Relaxed structures from a DFT study of an O vacancy in a stack of monoclinic HfO2(010) between TiN(001) electrodes with 3.7 more O per nm²

They can include metastable forms and reference structures, such as a clean host or a free molecule. Learned potentials proposed many of the starting structures, and made any amorphous part.

A periodic cell (Hf56N60O119Ti60), relaxed in r2SCAN:
295
Lattice="10.59 0 0 3.6134 10.0883 0 -0.6001 1.0899 30.2853" pbc="T T T"
N 4.681 1.205 0.088
N 11.148 2.06 0.114
N 7.032 2.873 0.101
N 2.938 3.747 0.06
N 9.395 4.536 0.118
N 11.801 6.199 0.094
N 7.664 7.081 0.101
N 3.536 7.95 0.086
N 10.018 8.741 0.13
N 5.931 9.657 0.061
N 5.311 5.426 0.171
Ti 8.779 0.347 2.135
N 6.731 0.775 2.123
N 2.614 1.63 2.133
N 9.093 2.448 2.136
N 4.98 3.295 2.129
N 11.464 4.136 2.138
N 3.245 5.831 2.14
N 9.717 6.645 2.133
N 5.607 7.526 2.121
N 12.077 8.334 2.126
N 7.975 9.187 2.148
N 3.857 10.035 2.118
Ti 4.684 1.182 2.173
Ti 11.145 2.048 2.152
Ti 7.03 2.884 2.186
Ti 2.926 3.727 2.182
Ti 9.403 4.539 2.188
N 7.349 4.976 2.16
Ti 5.307 5.411 2.209
Ti 11.775 6.227 2.192
Ti 7.659 7.086 2.2
Ti 3.553 7.939 2.183
Ti 10.016 8.752 2.184
Ti 5.92 9.633 2.172
Ti 5.606 7.516 4.248
N 8.782 0.351 4.275
Ti 6.731 0.765 4.287
N 4.668 1.195 4.28
Ti 2.604 1.624 4.287
N 11.146 2.038 4.29
Ti 9.097 2.44 4.284
N 7.036 2.869 4.287
Ti 4.978 3.288 4.256
N 2.924 3.722 4.28
Ti 11.465 4.128 4.313
N 9.404 4.549 4.283
Ti 7.347 4.961 4.316
N 5.294 5.4 4.283
Ti 3.241 5.828 4.29
N 11.771 6.239 4.279
Ti 9.712 6.652 4.267
N 7.659 7.079 4.274
N 3.548 7.93 4.275
Ti 12.078 8.351 4.256
N 10.027 8.757 4.281
Ti 7.973 9.19 4.307
N 5.915 9.608 4.277
Ti 3.854 10.037 4.284
Ti 7.646 7.068 6.347
Ti 8.786 0.33 6.405
N 6.722 0.756 6.428
Ti 4.647 1.209 6.388
N 2.604 1.618 6.438
Ti 0.555 2.045 6.441
N 9.09 2.444 6.439
Ti 7.028 2.842 6.391
N 4.979 3.29 6.413
Ti 2.939 3.727 6.374
N 11.464 4.148 6.428
Ti 9.398 4.551 6.375
N 7.344 4.952 6.432
Ti 5.294 5.394 6.356
N 3.236 5.833 6.428
Ti 11.767 6.259 6.367
N 9.707 6.65 6.424
N 5.606 7.499 6.408
Ti 3.556 7.934 6.371
N 12.078 8.341 6.429
Ti 10.022 8.748 6.382
N 7.968 9.183 6.43
Ti 5.918 9.591 6.376
N 3.86 10.029 6.429
N 8.783 0.328 8.447
N 2.934 3.743 8.438
N 7.648 7.049 8.396
N 3.57 7.933 8.445
Ti 6.739 0.753 8.542
N 4.647 1.186 8.465
Ti 2.579 1.609 8.548
N 7.024 2.81 8.543
Ti 11.488 4.249 8.521
N 9.416 4.541 8.466
Ti 7.328 4.907 8.547
N 5.291 5.396 8.451
N 11.748 6.283 8.467
N 10.008 8.728 8.533
Ti 7.961 9.22 8.549
N 5.914 9.6 8.478
Ti 9.122 2.452 8.556
Ti 3.286 5.895 8.558
Ti 9.651 6.616 8.571
Ti 3.853 9.934 8.566
N 0.549 2.08 8.672
Ti 4.904 3.301 8.661
Ti 5.71 7.453 8.651
Ti 12.011 8.306 8.661
O 4.966 3.226 10.457
O 11.755 4.338 10.532
O 7.39 4.587 10.475
O 3.274 6.304 10.5
O 9.3 6.67 10.51
O 5.863 7.423 10.498
O 8.122 9.303 10.526
O 6.959 0.678 10.598
O 2.356 1.611 10.649
O 9.124 2.223 10.602
O 11.82 8.487 10.612
O 3.65 9.782 10.561
Hf 0.559 2.504 11.095
Hf 6.689 2.681 11.217
Hf 9.838 8.444 11.334
Hf 4.27 7.965 11.478
Hf 12.466 10.35 11.586
Hf 3.583 0.534 11.832
Hf 2.477 5.215 11.964
Hf 8.002 5.746 11.966
O 5.224 1.545 12.438
O 10.466 1.386 12.634
O 5.715 9.109 12.72
O 6.536 4.035 12.845
O 4.117 6.5 12.911
O 9.416 6.922 12.927
O 11.033 9.252 12.924
O 7.781 1.692 13.014
O 1.102 3.877 12.994
O 3.709 3.973 12.985
O 9.045 4.368 12.973
O 3.025 9.012 12.978
O 8.422 9.259 13.007
O 12.095 6.518 13.131
O 6.715 6.56 13.374
O 2.604 1.334 13.466
Hf 5.19 5.123 13.85
Hf 6.167 0.504 13.947
Hf 10.52 5.469 13.982
Hf 4.453 10.374 13.974
Hf 7.219 8.281 14.276
Hf 7.911 3.263 14.397
Hf 12.316 8.228 14.411
Hf 2.52 3.101 14.475
O 6.188 2.19 15.094
O 0.88 1.983 15.222
O 10.743 7.118 15.264
O 4.016 4.497 15.474
O 6.635 4.631 15.501
O 9.312 4.555 15.502
O 5.753 9.143 15.46
O 3.129 9.611 15.499
O 11.111 9.632 15.518
O 8.48 9.661 15.492
O 1.349 4.541 15.559
O 2.875 7.091 15.723
O 7.946 7.171 15.838
O 8.79 2.118 15.854
O 3.514 2.077 15.957
Hf 5.234 3.161 16.608
Hf 10.526 3.158 16.593
Hf 9.69 8.238 16.587
Hf 4.265 8.299 16.738
Hf 2.648 5.427 16.982
Hf 7.931 5.46 17.015
Hf 7.119 10.459 17.046
Hf 12.35 10.524 17.013
O 4.453 6.482 17.584
O 5.196 1.428 17.712
O 10.463 1.445 17.737
O 9.631 6.513 17.713
O 6.505 4.059 18.044
O 1.206 4.052 18.07
O 3.852 4.083 18.123
O 9.146 4.058 18.133
O 3.002 9.084 18.13
O 5.653 9.148 18.068
O 8.307 9.08 18.141
O 10.956 9.113 18.053
O 1.741 6.521 18.438
O 2.575 1.462 18.517
O 7.834 1.476 18.492
O 7.015 6.504 18.498
Hf 5.297 5.438 19.185
Hf 10.575 5.436 19.174
Hf 4.454 10.531 19.227
Hf 9.744 10.483 19.213
Hf 2.583 3.204 19.626
Hf 7.878 3.196 19.63
Hf 7.035 8.223 19.632
Hf 12.309 8.21 19.648
O 0.861 2.143 20.316
O 6.141 2.139 20.288
O 5.281 7.177 20.263
O 10.604 7.165 20.289
O 4.006 4.577 20.64
O 3.162 9.608 20.64
O 8.453 9.613 20.645
O 1.353 4.581 20.737
O 6.648 4.585 20.721
O 9.305 4.58 20.654
O 5.805 9.607 20.735
O 11.102 9.615 20.731
O 3.48 2.135 21.092
O 8.816 2.126 21.069
O 2.659 7.151 21.079
O 7.95 7.165 21.082
Hf 5.206 3.19 21.784
Hf 10.51 3.195 21.802
Hf 4.366 8.215 21.784
Hf 9.664 8.224 21.798
Hf 2.613 5.43 22.243
Hf 7.913 5.466 22.24
Hf 7.063 10.49 22.217
Hf 12.378 10.506 22.227
O -0.105 1.478 22.941
O 5.167 1.465 22.861
O 4.326 6.498 22.932
O 9.619 6.522 22.94
O 1.195 4.033 23.281
O 3.831 4.024 23.296
O 6.486 4.075 23.263
O 9.148 4.082 23.324
O 2.988 9.101 23.286
O 5.626 9.075 23.253
O 8.277 9.097 23.254
O 10.952 9.094 23.252
O 7.831 1.513 23.609
O 1.63 6.524 23.609
O 2.513 1.42 23.702
O 6.959 6.521 23.658
Hf 9.746 10.504 24.328
Hf 5.28 5.425 24.384
Hf 10.591 5.431 24.399
Hf 4.414 10.412 24.395
Hf 2.607 3.108 24.844
Hf 7.891 3.214 24.821
Hf 12.332 8.22 24.826
Hf 7.071 8.258 24.84
O 6.171 2.126 25.428
O 5.439 7.041 25.62
O 10.708 7.166 25.618
O 8.544 9.569 25.718
O 0.992 1.86 25.811
O 3.979 4.487 25.772
O 3.213 9.359 25.806
O 1.338 4.382 25.889
O 9.358 4.583 25.863
O 5.776 9.557 25.874
O 11.151 9.767 25.868
O 2.711 6.832 26.019
O 8.906 2.112 26.139
O 6.69 4.497 26.06
O 8.165 7.121 26.061
O 3.573 2.055 26.347
Hf 9.752 8.424 26.846
Hf 5.208 3.129 26.943
Hf 4.215 7.988 26.86
Hf 10.502 3.188 27.213
Hf 2.525 5.243 27.428
Hf 8.147 5.601 27.381
Hf 5.835 10.896 27.473
Hf 8.104 1.028 27.643
O 10.082 1.26 28.246
O 6.355 1.978 28.202
O 11.161 5.071 28.225
O 1.75 2.698 28.255
O 8.723 3.746 28.284
O 4.173 4.305 28.314
O 5.022 9.053 28.346
O 11.143 9.289 28.309
O 6.54 6.021 28.388
O 3.076 6.953 28.382
O 9.124 7.262 28.369
O 7.481 10.329 28.362
N 8.168 1.416 30.217
Ti 10.949 5.256 30.157
Ti 6.646 6.093 30.197
Ti 7.463 10.268 30.173
Ti 3.205 11.108 30.238
Ti 6.153 1.905 30.271
Ti 1.989 2.692 30.269
Ti 8.515 3.622 30.268
Ti 4.363 4.353 30.278
Ti 2.703 6.97 30.28
Ti 9.075 7.66 30.277
Ti 5.041 8.678 30.262
Ti 11.437 9.339 30.278

A periodic cell (Hf56N60O119Ti60), relaxed in HSE06:
295
Lattice="10.59 0 0 3.6134 10.0883 0 -0.6001 1.0899 30.2853" pbc="T T T"
Ti 6.752 0.82 0.024
Ti 2.597 1.569 0.006
Ti 9.103 2.551 0.021
Ti 4.946 3.26 0.031
Ti 3.311 5.882 0.022
Ti 9.665 6.551 0.016
Ti 5.645 7.581 0.001
Ti 12.018 8.238 0.031
N 4.667 1.203 0.128
N 7.037 2.857 0.14
N 2.936 3.736 0.093
N 11.799 6.187 0.125
N 7.662 7.067 0.128
N 3.527 7.953 0.119
N 5.92 9.651 0.104
N 11.146 2.053 0.166
N 9.394 4.527 0.153
N 5.307 5.421 0.2
N 10.015 8.73 0.169
N 6.721 0.766 2.123
N 2.608 1.621 2.136
N 9.092 2.441 2.142
N 4.976 3.288 2.129
N 11.464 4.127 2.145
N 3.243 5.823 2.139
N 9.712 6.633 2.133
N 5.605 7.519 2.113
N 12.069 8.319 2.129
N 7.971 9.175 2.147
N 3.85 10.028 2.12
Ti 8.768 0.337 2.163
Ti 4.687 1.167 2.201
Ti 11.145 2.043 2.16
Ti 7.01 2.894 2.221
Ti 2.937 3.723 2.218
Ti 9.397 4.536 2.225
N 7.342 4.967 2.163
Ti 5.307 5.416 2.241
Ti 11.775 6.22 2.22
Ti 7.645 7.073 2.236
Ti 3.561 7.921 2.219
Ti 9.994 8.726 2.222
Ti 5.918 9.615 2.213
Ti 4.957 3.262 4.244
Ti 5.592 7.512 4.239
Ti 12.075 8.354 4.245
N 8.777 0.341 4.282
Ti 6.743 0.755 4.276
N 4.662 1.184 4.273
Ti 2.584 1.623 4.305
N 11.139 2.026 4.271
Ti 9.102 2.412 4.28
N 7.033 2.855 4.281
N 2.915 3.712 4.284
Ti 11.46 4.096 4.323
N 9.401 4.535 4.282
Ti 7.347 4.933 4.322
N 5.287 5.39 4.28
Ti 3.217 5.81 4.285
N 11.766 6.226 4.276
Ti 9.725 6.639 4.266
N 7.655 7.064 4.271
N 3.539 7.92 4.271
N 10.025 8.743 4.274
Ti 7.982 9.194 4.301
N 5.908 9.598 4.271
Ti 3.834 10.046 4.281
Ti 7.013 2.843 6.348
Ti 2.954 3.732 6.338
Ti 9.378 4.556 6.335
Ti 5.298 5.392 6.318
Ti 11.758 6.238 6.34
Ti 7.636 7.045 6.308
Ti 3.553 7.909 6.324
Ti 9.999 8.721 6.332
Ti 5.929 9.549 6.321
Ti 8.768 0.304 6.371
N 6.716 0.742 6.42
Ti 4.636 1.193 6.352
N 2.607 1.601 6.416
Ti 0.56 2.036 6.433
N 9.079 2.431 6.423
N 4.973 3.278 6.404
N 11.463 4.138 6.421
N 7.334 4.941 6.432
N 3.231 5.822 6.428
N 9.701 6.635 6.422
N 5.6 7.482 6.401
N 12.067 8.324 6.419
N 7.964 9.164 6.426
N 3.851 10.01 6.412
N 8.775 0.312 8.377
N 4.653 1.161 8.419
N 2.931 3.733 8.393
N 9.413 4.519 8.428
N 5.281 5.387 8.423
N 11.738 6.268 8.449
N 7.641 7.035 8.366
N 3.556 7.927 8.408
N 5.903 9.588 8.415
Ti 6.712 0.744 8.506
Ti 2.603 1.556 8.473
Ti 9.093 2.462 8.501
N 7.022 2.798 8.495
Ti 11.494 4.245 8.478
Ti 7.314 4.907 8.518
Ti 3.288 5.888 8.546
Ti 9.639 6.597 8.549
N 10.003 8.713 8.492
Ti 7.967 9.189 8.524
Ti 3.843 9.894 8.501
N 0.54 2.055 8.64
Ti 4.901 3.3 8.618
Ti 5.703 7.446 8.607
Ti 11.985 8.283 8.622
O 4.977 3.205 10.399
O 7.391 4.591 10.443
O 5.815 7.463 10.438
O 6.943 0.677 10.549
O 2.428 1.522 10.546
O 9.076 2.191 10.526
O 1.176 4.213 10.533
O 3.24 6.3 10.469
O 9.314 6.661 10.472
O 8.13 9.285 10.495
O 3.646 9.82 10.502
O 11.817 8.5 10.569
Hf 0.574 2.332 10.854
Hf 6.69 2.681 11.184
Hf 9.843 8.434 11.313
Hf 4.239 7.971 11.445
Hf 12.446 10.362 11.555
Hf 3.596 0.516 11.824
Hf 2.448 5.21 11.961
Hf 8.021 5.729 11.953
O 5.238 1.539 12.415
O 10.502 1.403 12.534
O 5.711 9.129 12.699
O 6.551 4.043 12.818
O 4.121 6.503 12.869
O 9.423 6.93 12.885
O 3.022 9.046 12.944
O 11.029 9.268 12.897
O 7.791 1.698 12.992
O 3.712 3.986 12.961
O 9.05 4.39 12.997
O 8.421 9.262 13.001
O 1.132 4.019 13.11
O 12.096 6.576 13.107
O 6.724 6.566 13.345
O 2.597 1.375 13.424
Hf 5.194 5.128 13.817
Hf 6.173 0.515 13.933
Hf 4.452 10.418 13.929
Hf 10.531 5.502 13.997
Hf 7.217 8.284 14.27
Hf 7.919 3.273 14.388
Hf 12.324 8.247 14.393
Hf 2.51 3.135 14.464
O 6.193 2.202 15.078
O 0.875 2.01 15.196
O 10.756 7.151 15.264
O 5.749 9.149 15.438
O 4.024 4.516 15.455
O 6.642 4.636 15.486
O 9.318 4.566 15.513
O 3.134 9.63 15.478
O 8.479 9.666 15.485
O 11.115 9.651 15.507
O 1.356 4.552 15.623
O 2.881 7.115 15.723
O 7.955 7.181 15.828
O 8.798 2.137 15.854
O 3.518 2.096 15.955
Hf 5.235 3.177 16.594
Hf 10.535 3.175 16.601
Hf 9.692 8.255 16.588
Hf 4.266 8.324 16.726
Hf 2.658 5.452 16.993
Hf 7.94 5.47 17.009
Hf 7.13 10.485 17.046
Hf 12.357 10.543 17.004
O 4.454 6.51 17.592
O 5.202 1.446 17.711
O 10.472 1.457 17.734
O 9.63 6.529 17.716
O 6.51 4.079 18.039
O 1.208 4.066 18.107
O 3.859 4.107 18.123
O 9.15 4.079 18.142
O 3.004 9.106 18.125
O 8.312 9.104 18.145
O 10.96 9.135 18.052
O 5.658 9.174 18.061
O 1.737 6.536 18.446
O 2.579 1.479 18.524
O 7.838 1.487 18.496
O 7.018 6.518 18.498
Hf 5.306 5.455 19.185
Hf 10.578 5.453 19.184
Hf 4.464 10.547 19.231
Hf 9.752 10.499 19.216
Hf 2.585 3.218 19.633
Hf 7.882 3.204 19.635
Hf 7.041 8.232 19.635
Hf 12.315 8.224 19.651
O 6.152 2.15 20.297
O 0.873 2.152 20.331
O 5.294 7.189 20.271
O 10.615 7.18 20.301
O 4.013 4.582 20.645
O 3.171 9.614 20.644
O 6.655 4.589 20.73
O 9.311 4.584 20.668
O 5.813 9.613 20.74
O 8.461 9.617 20.653
O 11.109 9.623 20.739
O 1.357 4.587 20.759
O 3.492 2.146 21.105
O 8.824 2.139 21.082
O 2.668 7.164 21.088
O 7.961 7.174 21.092
Hf 5.209 3.197 21.795
Hf 10.515 3.202 21.817
Hf 4.37 8.225 21.791
Hf 9.668 8.232 21.81
Hf 7.072 10.502 22.227
Hf 12.385 10.52 22.238
Hf 2.618 5.446 22.255
Hf 7.921 5.475 22.251
O 5.17 1.475 22.881
O 4.329 6.51 22.943
O -0.104 1.487 22.958
O 9.621 6.529 22.956
O 1.198 4.046 23.305
O 3.834 4.042 23.312
O 6.49 4.087 23.279
O 9.151 4.095 23.348
O 2.992 9.115 23.295
O 5.631 9.091 23.262
O 8.282 9.111 23.268
O 10.956 9.11 23.265
O 7.837 1.517 23.636
O 1.632 6.529 23.631
O 2.516 1.429 23.72
O 6.962 6.526 23.675
Hf 5.283 5.436 24.395
Hf 10.593 5.439 24.423
Hf 4.421 10.419 24.41
Hf 9.753 10.512 24.351
Hf 7.896 3.214 24.848
Hf 12.333 8.227 24.84
Hf 2.608 3.115 24.862
Hf 7.078 8.257 24.854
O 6.182 2.127 25.465
O 5.442 7.047 25.639
O 10.714 7.17 25.639
O 8.551 9.563 25.732
O 1 1.858 25.84
O 3.987 4.49 25.791
O 3.222 9.355 25.81
O 1.344 4.377 25.922
O 9.364 4.583 25.894
O 5.779 9.551 25.891
O 11.149 9.758 25.895
O 2.715 6.845 26.05
O 6.695 4.498 26.083
O 8.166 7.13 26.096
O 8.897 2.125 26.192
O 3.579 2.067 26.371
Hf 4.219 7.999 26.881
Hf 9.753 8.422 26.871
Hf 5.21 3.147 26.968
Hf 10.502 3.179 27.255
Hf 2.529 5.258 27.448
Hf 8.147 5.6 27.407
Hf 5.872 10.89 27.484
Hf 8.085 1.041 27.696
O 6.34 1.996 28.248
O 10.052 1.263 28.299
O 1.738 2.651 28.307
O 8.735 3.762 28.333
O 4.157 4.3 28.345
O 11.185 5.052 28.268
O 11.125 9.3 28.349
O 6.549 5.993 28.436
O 3.079 6.958 28.417
O 9.128 7.256 28.401
O 5.024 9.059 28.373
O 7.489 10.329 28.416
N 8.159 1.409 30.24
Ti 10.975 5.257 30.196
Ti 6.633 6.093 30.235
Ti 7.466 10.252 30.219
Ti 3.184 11.08 30.268

A periodic cell (Hf56N60O119Ti60), relaxed in HSE06:
295
Lattice="10.59 0 0 3.6134 10.0883 0 -0.6001 1.0899 30.2853" pbc="T T T"
Ti 6.754 0.856 0.021
Ti 2.548 1.566 0.007
Ti 9.117 2.566 0.013
Ti 4.936 3.257 0.034
Ti 3.304 5.919 0.003
Ti 9.66 6.566 0.009
Ti 5.635 7.632 0.004
N 8.743 0.359 0.1
N 4.669 1.218 0.142
N 11.136 2.064 0.138
N 7.014 2.892 0.14
N 2.931 3.758 0.11
N 11.792 6.221 0.114
N 7.653 7.096 0.122
N 3.514 7.978 0.102
N 5.897 9.666 0.135
N 9.391 4.548 0.163
N 5.296 5.445 0.192
N 10.009 8.755 0.172
N 6.718 0.796 2.124
N 2.599 1.644 2.117
N 9.083 2.476 2.121
N 4.964 3.317 2.125
N 11.458 4.157 2.122
N 3.233 5.856 2.126
N 9.707 6.658 2.123
N 5.594 7.546 2.113
N 12.063 8.347 2.116
N 3.837 10.052 2.114
Ti 8.772 0.358 2.205
Ti 4.663 1.194 2.219
Ti 11.131 2.063 2.201
Ti 7.027 2.916 2.224
Ti 2.906 3.755 2.211
Ti 9.402 4.57 2.224
N 7.335 4.998 2.155
Ti 5.29 5.443 2.228
Ti 11.77 6.24 2.222
Ti 7.649 7.102 2.223
Ti 3.526 7.968 2.216
Ti 10.015 8.759 2.226
N 7.964 9.201 2.151
Ti 5.894 9.636 2.212
Ti 9.083 2.463 4.249
Ti 4.966 3.31 4.248
Ti 5.602 7.539 4.238
Ti 12.063 8.376 4.25
N 8.769 0.376 4.275
Ti 6.714 0.792 4.28
N 4.658 1.217 4.272
Ti 2.602 1.642 4.265
N 11.137 2.058 4.271
N 7.026 2.893 4.281
N 2.918 3.743 4.264
Ti 11.458 4.147 4.297
N 9.394 4.571 4.277
Ti 7.328 4.984 4.307
N 5.284 5.424 4.275
Ti 3.241 5.847 4.282
N 11.76 6.262 4.273
Ti 9.69 6.676 4.263
N 7.646 7.099 4.27
N 3.537 7.952 4.269
N 10.012 8.779 4.281
Ti 7.964 9.213 4.298
N 5.904 9.629 4.264
Ti 3.847 10.059 4.299
Ti 8.774 0.37 6.345
Ti 4.655 1.24 6.325
Ti 0.544 2.077 6.34
Ti 7.036 2.887 6.332
Ti 2.916 3.765 6.319
Ti 9.404 4.557 6.33
Ti 5.282 5.421 6.322
Ti 11.75 6.285 6.325
Ti 7.641 7.079 6.317
Ti 3.529 7.951 6.322
Ti 10.024 8.767 6.335
Ti 5.903 9.605 6.322
N 6.717 0.791 6.428
N 2.598 1.638 6.42
N 9.093 2.471 6.433
N 4.966 3.321 6.393
N 11.457 4.177 6.429
N 7.336 4.978 6.433
N 3.224 5.865 6.423
N 9.697 6.667 6.422
N 5.596 7.524 6.391
N 12.062 8.366 6.424
N 7.965 9.205 6.42
N 3.847 10.047 6.424
N 8.769 0.37 8.408
N 4.647 1.217 8.402
N 0.574 2.076 8.444
N 7.033 2.858 8.41
N 2.921 3.768 8.372
N 9.416 4.546 8.444
N 5.277 5.426 8.422
N 11.729 6.303 8.434
N 7.636 7.077 8.355
N 3.541 7.973 8.384
N 9.998 8.764 8.435
N 5.915 9.629 8.408
Ti 6.767 0.87 8.539
Ti 2.562 1.581 8.522
Ti 11.523 4.25 8.548
Ti 7.295 4.892 8.541
Ti 3.273 5.956 8.537
Ti 7.993 9.266 8.508
Ti 3.816 9.955 8.53
Ti 9.194 2.499 8.647
Ti 4.846 3.334 8.597
Ti 9.623 6.602 8.55
Ti 5.718 7.502 8.603
Ti 11.95 8.342 8.672
O 4.801 3.253 10.398
O 3.223 6.381 10.443
O 9.249 6.642 10.444
O 5.805 7.588 10.413
O 7.007 0.968 10.527
O 2.365 1.499 10.511
O 9.448 2.256 10.542
O 1.256 4.256 10.499
O 7.299 4.507 10.473
O 8.189 9.343 10.484
O 3.592 9.819 10.508
O 11.691 8.573 10.567
Hf 0.773 2.488 11.401
Hf 6.378 2.748 11.416
Hf 4.214 8.036 11.442
Hf 9.773 8.353 11.425
Hf 12.416 10.47 11.581
Hf 7.11 10.48 11.849
Hf 2.545 5.269 11.975
Hf 8.036 5.628 11.964
O 5.057 1.509 12.527
O 10.27 1.421 12.745
O 5.635 9.186 12.732
O 4.109 6.554 12.803
O 9.504 6.822 12.838
O 2.955 9.053 12.93
O 10.97 9.278 12.907
O 7.654 1.722 12.978
O 1.121 3.942 12.973
O 6.506 4.127 12.957
O 9.067 4.303 13.02
O 8.32 9.172 13.03
O 2.299 1.59 13.103
O 3.731 4.108 13.087
O 12.123 6.518 13.152
O 6.809 6.598 13.226
Hf 5.218 5.419 14.016
Hf 10.535 5.45 14.011
Hf 4.396 10.405 13.993
Hf 9.718 10.525 13.999
Hf 7.896 3.226 14.435
Hf 7.059 8.185 14.447
Hf 12.332 8.208 14.416
Hf 2.555 3.144 14.486
O 6.225 2.117 15.141
O 0.919 2.008 15.218
O 10.718 7.118 15.231
O 9.327 4.536 15.529
O 3.186 9.533 15.483
O 5.846 9.52 15.511
O 8.509 9.605 15.52
O 11.142 9.602 15.519
O 1.372 4.532 15.552
O 4.038 4.52 15.557
O 6.679 4.558 15.565
O 3.581 2.035 15.844
O 8.844 2.067 15.837
O 2.786 7.079 15.793
O 7.987 7.134 15.872
Hf 4.449 8.136 16.525
Hf 5.251 3.149 16.607
Hf 10.532 3.133 16.596
Hf 9.707 8.21 16.6
Hf 2.656 5.416 17.027
Hf 7.936 5.426 17.048
Hf 7.113 10.448 17.031
Hf 12.4 10.464 17.034
O 5.182 1.438 17.745
O 10.464 1.441 17.747
O 4.386 6.47 17.695
O 9.635 6.491 17.739
O 5.669 9.071 18.047
O 1.21 4.035 18.078
O 6.505 4.036 18.091
O 3.007 9.084 18.149
O 10.961 9.091 18.066
O 3.854 4.034 18.157
O 9.147 4.038 18.156
O 8.316 9.075 18.152
O 2.54 1.433 18.478
O 7.833 1.447 18.485
O 7.007 6.474 18.516
O 12.303 6.488 18.478
Hf 5.29 5.414 19.199
Hf 10.584 5.42 19.187
Hf 4.447 10.444 19.173
Hf 9.748 10.468 19.199
Hf 2.58 3.141 19.624
Hf 7.883 3.157 19.636
Hf 7.042 8.199 19.623
Hf 12.342 8.199 19.625
O 0.881 2.074 20.327
O 6.177 2.089 20.341
O 5.327 7.133 20.317
O 10.628 7.133 20.319
O 1.367 4.522 20.749
O 4.018 4.535 20.672
O 9.319 4.54 20.679
O 3.183 9.578 20.668
O 5.823 9.574 20.73
O 8.472 9.586 20.666
O 11.122 9.581 20.74
O 6.663 4.535 20.765
O 3.526 2.088 21.087
O 8.844 2.09 21.075
O 2.692 7.121 21.074
O 7.984 7.136 21.085
Hf 10.533 3.142 21.786
Hf 5.221 3.159 21.797
Hf 4.382 8.191 21.776
Hf 9.686 8.193 21.785
Hf 2.629 5.407 22.224
Hf 7.935 5.443 22.234
Hf 7.079 10.459 22.217
Hf 12.389 10.479 22.224
O -0.119 1.457 22.978
O 5.138 1.481 22.975
O 4.318 6.489 22.959
O 9.621 6.505 22.97
O 1.205 4.004 23.299
O 3.836 4.019 23.311
O 6.487 4.04 23.32
O 9.163 4.064 23.337
O 2.998 9.081 23.293
O 5.644 9.06 23.258
O 8.297 9.087 23.271
O 10.959 9.08 23.268
O 7.805 1.504 23.611
O 1.635 6.488 23.61
O 2.5 1.407 23.692
O 6.958 6.494 23.658
Hf 9.774 10.466 24.336
Hf 5.279 5.425 24.38
Hf 10.6 5.402 24.399
Hf 4.43 10.391 24.392
Hf 2.613 3.092 24.826
Hf 7.93 3.204 24.819
Hf 7.1 8.219 24.83
Hf 12.376 8.168 24.813
O 10.765 7.107 25.649
O 6.416 1.938 25.721
O 5.48 7.011 25.654
O 8.586 9.518 25.741
O 1.059 1.811 25.846
O 4.004 4.457 25.789
O 3.251 9.318 25.8
O 1.356 4.337 25.919
O 9.364 4.571 25.884
O 5.812 9.506 25.871
O 11.197 9.674 25.857
O 2.78 6.806 26.019
O 9.034 2.106 26.081
O 6.691 4.442 26.07
O 8.203 7.088 26.061
O 3.657 2.031 26.308
Hf 4.261 7.992 26.881
Hf 9.776 8.35 26.852
Hf 5.222 3.145 26.973
Hf 10.501 3.146 27.239
Hf 7.939 1.042 27.423
Hf 2.547 5.26 27.41
Hf 8.122 5.581 27.39
Hf 5.95 10.873 27.416
O 9.857 1.269 28.285
O 6.348 2.034 28.314
O 1.703 2.563 28.302
O 8.737 3.79 28.318
O 4.14 4.271 28.342
O 11.221 5.042 28.261
O 11.074 9.363 28.33
O 6.532 6.004 28.424
O 3.077 6.966 28.4
O 9.122 7.229 28.393
O 5.027 9.113 28.36
O 7.527 10.358 28.43
Ti 10.967 5.271 30.161
Ti 6.613 6.107 30.231
Ti 7.484 10.278 30.231
Ti 3.135 11.114 30.178
Ti 11.397 9.364 30.279
